Relaxed structures: amorphous Nb51W22Ti20Si7 oxide

A learned potential made each cell by melting and quenching, and DFT then relaxed it at 0 K.

A cell of the glass, with its volume free (Nb14O69Si2Ti6W6), relaxed in r2SCAN+rVV10:
97
Lattice="11.0711 0 0 0 11.0711 0 0 0 11.0711" pbc="T T T"
Nb 9.24 1.677 0.003
O 2.772 6.217 0.007
O 5.428 4.968 0.439
Ti 4.483 6.715 0.543
Nb 1.592 4.94 0.616
O 1.479 10.191 0.743
O 4.217 8.678 0.785
O 9.692 3.167 1.149
O 8.598 0.539 1.34
O 5.919 0.809 1.512
Nb 9.809 9.787 1.651
O 2.655 3.969 1.766
O 0.499 5.757 1.793
O 4.904 6.827 2.339
O 10.805 8.293 2.32
O 9.011 5.797 2.413
O 2.316 8.072 2.54
O 8.322 9.397 2.644
Ti 6.99 10.708 2.588
O 10.928 10.923 2.553
Nb 9.08 4.022 2.741
Nb 1.626 9.791 2.687
O 7.289 3.512 2.874
O 3.313 10.396 2.882
Nb 4.234 8.46 2.997
O 5.771 9.566 3.186
O 1.028 2.833 3.377
O 4.549 2.969 3.522
Nb 10.661 6.665 3.476
Nb 2.847 3.679 3.725
O 7.28 0.787 3.929
Nb 6.292 2.405 4.141
O 9.475 2.519 4.132
O 10.488 4.733 4.101
O 3.021 5.375 4.299
O 9.291 7.494 4.505
O 1.23 9.932 4.598
O 0.957 6.896 4.689
O 3.791 7.985 4.732
W 11.061 2.869 4.933
O 6.441 5.803 4.976
O 4.976 1.033 5.1
O 9.787 10.075 5.434
O 0.195 1.146 5.516
O 2.053 3.127 5.489
O 6.747 3.199 5.648
Si 0.242 10.591 5.664
Nb 2.673 6.75 5.829
O 6.912 8.781 5.872
Nb 8.772 8.588 5.965
O 4.468 4.006 6.414
Nb 6.127 5.108 6.514
O 10.646 3.618 6.588
W 4.89 0.468 6.778
O 4.506 6.711 6.783
O 4.501 9.775 6.795
O 2.178 5.299 6.983
O 2.011 8.05 6.988
Ti 5.666 8.176 7.106
Ti 2.933 3.634 7.205
O 9.434 7.357 7.156
O 0.703 10.25 7.166
O 8.007 4.722 7.259
O 6.399 0.766 7.534
O 3.613 1.486 7.633
O 6.815 6.777 7.618
O 8.722 9.702 7.92
O 1.269 2.596 8.105
Nb 8.595 6.052 8.379
W 1.718 9.247 8.436
O 10.386 5.395 8.535
W 10.953 3.607 8.558
O 5.732 4.447 8.7
O 6.277 9.142 8.66
O 3.271 3.564 9.089
O 3.385 8.845 9.106
O 9.643 2.604 9.192
O 1.844 10.979 9.319
O 0.606 8.403 9.401
W 8.052 9.433 9.534
Ti 3.501 1.873 9.581
O 8.312 7.654 9.619
O 4.685 0.073 9.918
O 8.004 0.464 9.853
O 7.908 5.055 10.053
O 0.674 4.075 10.228
O 5.382 7.292 10.177
Ti 4.908 9.092 10.223
O 5.175 2.427 10.282
W 6.368 4.105 10.277
Si 1.408 0.368 10.821
Nb 6.256 0.797 10.777
O 9.434 9.583 10.834
O 10.941 0.933 10.851
O 7.414 2.59 10.93
O 6.632 9.826 10.996
O 2.414 1.623 11.05

A cell of the glass, with its volume free (Nb14O69Si2Ti6W6), relaxed in r2SCAN+rVV10:
97
Lattice="11.343 0 0 0 11.343 0 0 0 11.343" pbc="T T T"
O 10.368 0.018 0.106
O 1.863 6.736 0.226
O 8.113 10.237 0.21
W 0.749 0.274 0.286
O 6.465 5.438 0.486
W 6.094 7.333 0.699
O 10.37 6.253 0.768
O 3.602 1.571 0.884
O 8.969 3.903 0.928
Si 5.909 3.971 0.958
O 5.349 9.027 1.013
O 6 0.284 1.238
Nb 0.791 5.656 1.159
O 4.397 4.154 1.491
O 1.729 4.018 1.64
O 7.509 7.931 1.626
Nb 6.996 10.044 1.644
O 1.136 11.114 1.975
Nb 3.155 2.844 2.132
O 6.827 3.39 2.161
O 4.995 6.79 2.282
W 8.612 3.457 2.819
O 3.32 9.566 2.83
O 9.634 2.069 2.888
O 0.593 6.222 2.994
O 7.934 10.604 3.159
O 1.909 1.783 3.309
O 9.49 4.87 3.475
Nb 4.408 8.069 3.472
O 5.851 9.486 3.637
O 4.259 2.687 3.739
Nb 2.148 10.799 3.651
O 2.899 7.35 4.229
O 7.717 3.1 4.512
O 0.551 3.926 4.478
O 1.321 9.355 4.472
Nb 11.149 5.639 4.608
O 10.242 10.119 4.566
O 3.477 0.109 4.754
O 6.019 0.865 4.821
O 10.047 7.318 4.876
Nb 6.909 10.481 4.861
O 0.722 0.439 4.981
Ti 1.173 2.301 4.965
O 8.489 0.738 5.205
O 5.216 7.547 5.23
Ti 4.213 1.766 5.27
W 10.246 0.261 5.558
Ti 1.821 8.027 5.63
O 8.13 9.315 5.746
O 1.051 6.349 5.8
W 7.127 2.135 5.992
O 2.62 2.453 5.967
O 10.717 2.115 6.125
Nb 9.885 8.648 6.095
O 5.531 2.88 6.28
O 10.141 4.914 6.375
O 5.714 9.859 6.377
O 3.16 8.572 6.678
O 0.419 8.807 6.938
Nb 5.003 8.125 6.992
O 10.108 10.776 7.086
O 6.972 0.643 7.184
O 8.233 2.951 7.157
O 4.287 0.676 7.367
Nb 10.087 3.519 7.481
O 6.617 7.121 7.641
O 9.384 7.672 7.598
O 1.896 11.074 8.147
O 0.493 3.449 8.281
O 4.012 6.754 8.29
Nb 5.739 11.003 8.342
Si 3.117 0.739 8.53
Ti 0.94 9.553 8.632
O 5.1 9.284 8.658
Nb 7.889 7.696 8.824
O 7.88 9.641 8.78
O 2.691 2.224 8.966
O 9.282 1.039 9.18
O 9.46 4.022 9.215
O 1.871 8.053 9.277
O 10.633 9.724 9.381
O 4.143 0.236 9.74
Ti 1.494 3.373 9.724
O 2.566 4.944 9.721
W 3.036 6.706 9.792
O 6.579 0.371 9.903
O 8.803 6.443 9.934
Nb 9.079 10.806 9.863
O 6.701 7.764 10.387
O 1.486 10.441 10.576
O 0.174 4.476 10.849
Nb 9.617 4.971 10.871
O 1.043 1.95 11.016
O 4.321 7.005 10.96
Ti 5.285 1.093 11.142
O 5.842 2.828 11.124

A cell of the glass, with its volume free (Nb14O70Si2Ti5W7), relaxed in r2SCAN+rVV10:
98
Lattice="11.4131 0 0 0 11.4131 0 0 0 11.4131" pbc="T T T"
O 9.452 8.095 0.056
O 1.424 10.189 0.239
Ti 6.899 1.554 0.365
Si 0.222 11.242 0.547
O 5.762 4.866 0.675
Ti 9.276 3.345 1.009
O 10.278 10.421 0.98
Nb 0.327 5.9 1.107
O 10.265 4.876 1.477
O 2.781 7.986 1.736
O 0.835 0.665 1.766
O 5.502 2.337 1.767
O 7.76 3.371 1.817
O 7.137 0.385 1.891
W 9.813 8.864 1.94
O 10.294 2.304 2.093
O 10.833 7.337 2.05
O 1.633 5.664 2.429
O 8.176 8.692 2.389
Ti 5.955 4.174 2.453
Si 0.309 1.873 2.706
O 1.407 3.051 2.721
W 6.165 1.17 3.212
O 7.064 5.75 3.152
O 4.694 5.133 3.28
Nb 2.629 7.269 3.521
O 10.563 9.492 3.486
O 4.81 0.229 3.641
O 4.488 7.675 3.886
O 6.32 3.012 4.038
Ti 1.748 4.238 4.12
O 0.057 1.316 4.214
W 5.888 6.521 4.278
O 1.524 8.484 4.256
O 7.395 0.904 4.605
O 2.402 5.876 4.746
O 0.171 4.211 4.941
O 8.788 4.188 4.883
O 10.734 6.831 4.899
O 6.867 7.851 5.073
O 2.845 3.233 5.248
Nb 11.13 8.815 5.265
Nb 7.825 2.642 5.408
Nb 10.138 5.299 5.713
O 5.737 5.571 5.79
O 9.383 8.851 5.877
O 0.111 10.589 5.893
Nb 11.149 0.992 6.039
O 9.423 1.844 6.035
O 8.61 6.311 6.477
O 3.59 0.974 6.644
O 1.111 1.934 6.754
O 3.622 7.217 6.842
Nb 7.892 7.985 6.806
O 6.858 2.975 6.913
O 0.645 8.188 6.858
Nb 2.903 2.759 7.045
O 2.973 9.743 7.18
O 3.666 4.603 7.271
O 10.716 4.925 7.477
O 7.611 9.926 7.472
Nb 4.869 5.914 7.619
O 6.291 7.489 7.813
Nb 2.17 7.844 7.829
W 3.888 11.081 7.931
O 5.742 0.607 8.027
O 10.542 0.644 8.033
O 4.378 2.629 8.412
O 9.004 7.826 8.54
Ti 6.099 2.471 8.571
O 1.775 3.427 8.593
O 1.457 6.198 8.559
O 8.021 1.34 8.778
O 6.16 4.73 8.759
O 5.172 9.831 8.78
Nb 0.489 4.623 8.984
Nb 7.075 10.876 8.957
O 2.954 0.183 9.258
O 4.363 6.686 9.299
O 10.397 3.012 9.352
W 9.814 1.337 9.501
O 2.488 8.649 9.48
O 11.12 9.194 9.551
Nb 5.539 8.176 9.834
O 8.991 10.784 9.819
W 9.451 8.944 9.877
O 7.218 9.172 10.053
O 6.354 2.939 10.427
O 6.733 6.72 10.476
W 6.754 4.9 10.572
O 6.356 0.312 10.704
O 11.165 0.737 10.704
O 0.461 4.844 10.846
O 8.463 4.597 10.857
O 8.723 1.848 11.247
O 4.414 8.634 11.211
O 1.062 7.301 11.325
Nb 2.376 8.612 11.405

A cell of the glass, with its volume free (Nb16O74Si2Ti6W6), relaxed in r2SCAN+rVV10:
104
Lattice="11.7402 0 0 0 11.7402 0 0 0 11.7402" pbc="T T T"
W 7.616 0.423 0.125
O 2.541 11.737 0.059
O 10.274 8.835 0.261
O 6.379 11 0.332
O 9.351 6.233 0.444
Nb 1.008 5.572 0.494
Nb 3.481 8.3 0.631
O 11.416 11.195 0.613
O 6.414 1.897 0.735
O 2.584 6.736 0.694
O 11.323 4.352 0.756
Ti 9.328 4.455 0.908
W 1.186 0.38 1.16
O 0.857 2.148 1.415
O 7.57 4.324 1.397
O 8.713 0.865 1.572
O 2.833 9.375 2.036
Nb 6.379 3.056 2.129
O 11.657 6.936 2.202
O 4.96 4.428 2.251
O 1.515 4.869 2.283
O 4.671 7.579 2.393
O 9.935 3.647 2.584
Nb 0.037 3.519 2.734
O 1.602 11.587 2.718
O 5.113 1.516 3.084
Nb 5.032 5.956 3.304
O 7.575 2.523 3.41
Ti 8.57 0.852 3.452
O 7.198 11.513 3.515
O 2.4 7.166 3.615
O 4.769 10.359 3.577
W 0.734 6.474 3.685
Nb 3.542 8.965 3.761
O 10.294 0.015 3.881
O 0.144 2.163 4.031
O 6.763 5.816 4.007
W 5.462 0.27 4.314
O 0.169 4.798 4.271
O 4.107 5.374 4.763
O 2.409 9.755 4.975
O 0.036 7.393 5.061
O 4.745 7.965 5.1
O 3.833 0.343 5.255
Nb 11.032 0.952 5.282
O 8.986 1.455 5.313
O 9.425 5.571 5.292
O 6.304 1.347 5.491
O 0.88 0.009 5.67
O 6.292 10.571 5.686
Nb 7.595 6.028 5.771
O 7.254 7.824 5.906
O 2.328 7.002 6.22
O 10.799 3.031 6.269
Ti 4.043 6.465 6.324
Ti 7.686 2.168 6.448
O 8.104 3.944 6.398
Nb 2.618 11.163 6.395
Nb 5.772 9.113 6.571
W 10.052 4.538 6.794
O 6.023 5.508 6.821
Ti 0.73 7.234 6.946
O 4.094 10.059 6.867
O 11.418 5.683 7.104
O 10.539 11.721 7.067
O 2.551 1.334 7.27
O 0.275 8.972 7.304
O 5.84 2.749 7.402
O 3.677 5.049 7.485
O 8.662 6.277 7.555
O 4.633 7.634 7.678
O 9.225 9.254 7.811
O 8.408 1.783 8.026
Nb 10.76 10.172 8.014
Nb 5.391 4.199 8.255
O 6.69 8.939 8.288
O 1.687 3.727 8.447
O 2.094 10.737 8.367
O 9.679 4.04 8.554
Ti 8.309 7.696 8.584
O 1.517 6.67 8.661
W 2.54 2.085 8.891
Nb 2.567 5.284 9.196
O 3.984 3.442 9.376
O 6.908 4.162 9.499
O 4.581 9.812 9.519
O 3.808 0.842 9.629
Nb 8.352 3.005 9.552
Nb 5.334 7.843 9.55
O 4.226 6.211 9.748
O 6.941 6.961 9.692
O 1.224 1.457 9.825
O 9.577 7.549 9.863
O 11.081 10.337 9.884
Nb 3.123 10.797 9.918
O 7.541 1.335 10.279
O 1.941 4.667 10.918
O 2.548 9.24 11.047
O 9.204 3.299 11.193
O 11.718 6.782 11.206
Si 10.192 7.342 11.349
O 8.998 11.018 11.255
O 5.121 8.181 11.438
Si 10.437 10.315 11.381

A cell of the glass, with its volume free (Nb14O69Si2Ti6W6), relaxed in r2SCAN+rVV10:
97
Lattice="11.2605 0 0 0 11.2605 0 0 0 11.2605" pbc="T T T"
O 10.883 5.326 0.254
O 3.74 8.389 0.801
O 5.705 2.172 0.862
W 3.813 6.521 1.003
O 1.183 9.138 1.01
O 0.384 2.847 1.241
O 2.347 5.501 1.16
O 7.001 10.111 1.223
Ti 7.491 8.263 1.259
O 9.414 8.819 1.603
O 5.296 5.752 1.693
O 10.925 11.094 1.897
Nb 0.431 5.387 1.987
O 8.162 6.546 2.059
W 10.795 1.671 2.218
W 11.102 9.161 2.156
O 0.189 7.157 2.297
O 9.083 2.131 2.352
O 6.269 8.203 2.664
O 10.084 4.813 2.895
O 3.597 7.124 2.882
W 6.349 10.467 2.911
O 6.821 0.918 3.14
O 4.648 10.455 3.077
O 7.582 4.066 3.395
W 8.531 5.655 3.538
O 1.355 4.739 3.572
Nb 5.274 6.659 3.576
O 0.205 1.983 3.806
O 0.265 9.309 3.872
Ti 7.897 2.317 3.989
O 7.442 9.855 4.318
O 4.978 4.937 4.365
O 7.078 6.365 4.58
O 9.066 0.677 4.707
O 9.551 6.687 4.697
O 6.386 2.391 5.218
O 9.135 3.046 5.173
O 3.26 3.291 5.199
O 4.967 7.615 5.216
Si 8.493 10.562 5.342
Nb 1.921 4.504 5.355
O 2.623 6.295 5.446
O 0.356 0.237 5.609
Nb 10.579 1.947 5.753
Nb 5.186 3.631 5.768
O 2.345 9.241 5.76
O 9.678 9.519 5.76
O 0.438 3.445 6.003
Nb 0.536 9.676 5.971
Ti 3.296 7.747 6.291
O 0.042 7.776 6.486
Ti 6.28 6.899 6.561
Nb 9.475 7.391 6.583
O 7.565 8.16 6.551
O 7.747 10.905 6.741
O 6.275 4.923 6.758
O 5.029 10.202 6.844
O 8.85 5.782 7.2
O 4.446 3.066 7.443
O 2.218 4.749 7.44
O 10.158 1.438 7.484
O 4.779 7.422 7.578
O 2.289 7.436 7.795
O 0.565 10.177 7.875
O 8.27 3.074 8.138
Nb 8.069 9.751 8.219
O 3.104 0.137 8.258
O 9.346 8.41 8.331
O 1.528 2.112 8.488
Nb 7.544 4.719 8.516
W 4.675 10.58 8.483
O 6.757 6.629 8.565
Nb 2.999 3.22 8.715
O 11.116 5.709 8.939
Nb 1.693 6.067 8.886
Nb 1.126 0.274 9.035
O 6.39 9.329 8.99
O 5.724 0.619 9.23
Nb 9.352 1.767 9.305
O 8.72 11.081 9.253
Ti 5.573 7.611 9.503
O 4.003 9.121 9.527
O 6.197 4.052 9.663
O 10.404 3.287 9.843
O 2.524 4.683 9.876
O 8.718 5.26 9.917
O 3.962 2.398 10.026
O 10.922 0.791 10.053
Si 10.277 4.874 10.091
O 1.787 7.402 10.336
Nb 5.944 2.256 10.436
O 1.975 10.691 10.437
O 7.921 1.96 10.469
O 4.413 6.476 10.491
Ti 2.51 8.954 10.846
O 6.723 7.732 11.046

A cell of the glass, with its volume free (Nb14O70Si2Ti5W7), relaxed in r2SCAN+rVV10:
98
Lattice="11.2007 0 0 0 11.2007 0 0 0 11.2007" pbc="T T T"
Nb 7.097 6.743 0.248
O 2.017 5.621 0.351
O 2.376 10.966 0.435
Ti 4.717 4.397 0.638
O 7.088 8.797 0.575
O 5.441 6.097 0.682
O 0.717 8.058 0.669
O 0.646 3.302 0.931
O 6.027 3.275 0.976
O 9.344 1.899 1.151
Ti 7.327 2.015 1.236
O 6.642 0.283 1.283
O 9.135 10.192 1.766
O 3.509 4.1 1.929
O 7.925 6.473 1.935
Ti 10.815 2.311 2.105
W 7.477 10.028 2.103
Nb 2.267 0.14 2.25
O 2.825 7.157 2.326
O 0.123 5.835 2.384
W 0.866 7.369 2.412
O 0.565 0.789 2.565
O 3.462 1.496 2.612
O 10.676 8.534 2.88
O 7.537 2.494 3.025
O 7.114 8.564 3.195
O 2.478 9.877 3.335
O 5.431 6.484 3.396
O 10.25 3.095 3.604
Nb 3.466 3.197 3.639
O 7.399 11.056 3.693
W 3.76 6.731 3.847
Nb 7.581 6.715 3.829
O 1.572 3.21 3.864
O 5.307 3.471 3.95
Si 6.894 3.37 4.208
O 7.487 4.878 4.219
O 1.24 7.582 4.292
O 9.28 6.895 4.396
O 3.262 5.159 4.538
Nb 10.42 8.553 4.793
O 3.817 8.105 4.968
O 3.525 2.023 5.235
Nb 0.149 3.446 5.169
Ti 2.191 9.363 5.244
O 8.826 9.425 5.185
O 0.414 9.917 5.202
Si 7.786 10.67 5.204
O 0.43 5.212 5.636
O 7.112 2.785 5.719
O 8.688 0.657 5.842
O 6.784 7.227 5.826
O 6.419 10.4 6.006
O 2.725 10.837 6.047
O 9.736 3.072 6.195
O 1.108 2.261 6.305
O 10.723 7.621 6.477
Nb 2.789 1.456 6.828
O 2.021 8.2 6.823
W 8.35 2.113 6.981
W 0.671 6.399 7.195
O 2.402 5.713 7.252
O 3.589 3.155 7.601
W 6.604 7.157 7.607
O 5.333 5.789 7.745
O 4.964 8.589 7.742
O 4.335 0.509 7.789
O 7.018 1.026 7.812
Nb 5.831 10.726 7.819
O 10.615 5.325 7.969
O 8.083 6.238 7.984
O 7.549 8.955 7.958
O 8.076 3.605 8.208
O 9.58 1.449 8.295
Nb 3.199 8.119 8.378
O 1.783 0.786 8.533
Nb 3.713 4.778 8.465
O 0.894 7.218 8.871
Nb 9.128 4.798 9.169
O 1.761 4.172 9.361
O 3.496 6.64 9.403
O 2.785 9.511 9.447
O 0.106 9.578 9.61
O 6.564 7.472 9.684
O 6.125 10.353 9.67
Nb 7.719 9.302 9.835
Nb 1.362 10.927 9.948
O 10.137 3.412 9.972
O 4.326 4.095 10.084
O 8.835 10.759 10.093
Nb 9.461 1.423 10.181
Ti 10.975 7.888 10.299
O 9.158 7.951 10.354
O 10.688 5.842 10.528
O 7.735 2.004 10.575
O 7.96 5.297 10.575
O 0.034 0.853 10.747
W 0.846 4.604 10.83
